Relaxed crystal structures

Nb3SbTe3 (P63/m), relaxed in r2SCAN+rVV10:
{"group": "P6_3/m", "cell": {"a": 10.572, "c": 3.708}, "sites": [["Nb", "6h", 0.4925, 0.1105, 0.25], ["Sb", "2c", "1/3", "2/3", 0.25], ["Te", "6h", 0.3342, 0.2744, 0.25]]}

CsNb3Te3 (P63/m), relaxed in r2SCAN+rVV10:
{"group": "P6_3/m", "cell": {"a": 10.221, "c": 4.811}, "sites": [["Cs", "2c", "1/3", "2/3", 0.25], ["Nb", "6h", 0.0269, 0.1753, 0.25], ["Te", "6h", 0.3502, 0.2966, 0.25]]}

CsMo3Te3 (P63/m), relaxed in r2SCAN+rVV10:
{"group": "P6_3/m", "cell": {"a": 10.146, "c": 4.589}, "sites": [["Cs", "2c", "1/3", "2/3", 0.25], ["Mo", "6h", 0.0226, 0.1602, 0.25], ["Te", "6h", 0.3427, 0.2941, 0.25]]}

KMo3Te3 (P63/m), relaxed in r2SCAN+rVV10:
{"group": "P6_3/m", "cell": {"a": 9.64, "c": 4.589}, "sites": [["K", "2c", "1/3", "2/3", 0.25], ["Mo", "6h", 0.0306, 0.1709, 0.25], ["Te", "6h", 0.3656, 0.3013, 0.25]]}

CsV3Te3 (P-1), relaxed in r2SCAN+rVV10:
{"group": "P-1", "cell": {"a": 4.601, "b": 9.994, "c": 10.101, "alpha": 119.5, "beta": 90.08, "gamma": 91.14}, "sites": [["Cs", "2i", 0.2471, 0.3374, 0.1622], ["V", "2i", 0.2363, 0.022, 0.6705], ["V", "2i", 0.2401, 0.1516, 0.4717], ["V", "2i", 0.2838, 0.8619, 0.3844], ["Te", "2i", 0.2386, 0.33, 0.779], ["Te", "2i", 0.2538, 0.707, 0.5502], ["Te", "2i", 0.2636, 0.9525, 0.1639]]}

CsNb3Te3 (P21/m), no spin, relaxed in r2SCAN+rVV10:
{"group": "P2_1/m", "cell": {"a": 10.143, "b": 4.78, "c": 10.226, "beta": 119.4}, "sites": [["Cs", "2e", 0.1533, 0.25, 0.3375], ["Nb", "2e", 0.3396, 0.25, 0.0392], ["Nb", "2e", 0.4817, 0.25, 0.8107], ["Nb", "2e", 0.6338, 0.25, 0.1126], ["Te", "2e", 0.1675, 0.25, 0.7195], ["Te", "2e", 0.5529, 0.25, 0.3554], ["Te", "2e", 0.8059, 0.25, 0.9461]]}

CsTc3Te3 (P63/m), relaxed in r2SCAN+rVV10:
{"group": "P6_3/m", "cell": {"a": 9.99, "c": 4.596}, "sites": [["Cs", "2c", "1/3", "2/3", 0.25], ["Tc", "6h", 0.0246, 0.1627, 0.25], ["Te", "6h", 0.337, 0.286, 0.25]]}

CsTc3Te3 (P63/m), relaxed in PBEsol:
{"group": "P6_3/m", "cell": {"a": 9.956, "c": 4.519}, "sites": [["Cs", "2c", "1/3", "2/3", 0.25], ["Tc", "6h", 0.0249, 0.1643, 0.25], ["Te", "6h", 0.3374, 0.2863, 0.25]]}

CsCo3Te3 (P63/m), relaxed in r2SCAN+rVV10:
{"group": "P6_3/m", "cell": {"a": 10.02, "c": 4.273}, "sites": [["Cs", "2c", "1/3", "2/3", 0.25], ["Co", "6h", 0.0203, 0.153, 0.25], ["Te", "6h", 0.3236, 0.2817, 0.25]]}

CsRe3Te3 (P63/m), relaxed in r2SCAN+rVV10:
{"group": "P6_3/m", "cell": {"a": 10.038, "c": 4.53}, "sites": [["Cs", "2c", "1/3", "2/3", 0.25], ["Re", "6h", 0.0248, 0.1639, 0.25], ["Te", "6h", 0.3415, 0.2901, 0.25]]}

BaMo3Te3 (P63/m), relaxed in r2SCAN+rVV10:
{"group": "P6_3/m", "cell": {"a": 9.568, "c": 4.581}, "sites": [["Ba", "2c", "1/3", "2/3", 0.25], ["Mo", "6h", 0.0321, 0.1728, 0.25], ["Te", "6h", 0.374, 0.3076, 0.25]]}

CsTc3Te3 (Immm), relaxed in r2SCAN+rVV10:
{"group": "Immm", "cell": {"a": 4.101, "b": 12.112, "c": 16.486}, "sites": [["Cs", "4g", 0, 0.3116, 0], ["Tc", "4j", 0.5, 0, 0.2606], ["Tc", "8l", 0, 0.1656, 0.2546], ["Te", "4i", 0, 0, 0.3606], ["Te", "8l", 0, 0.3424, 0.3477]]}
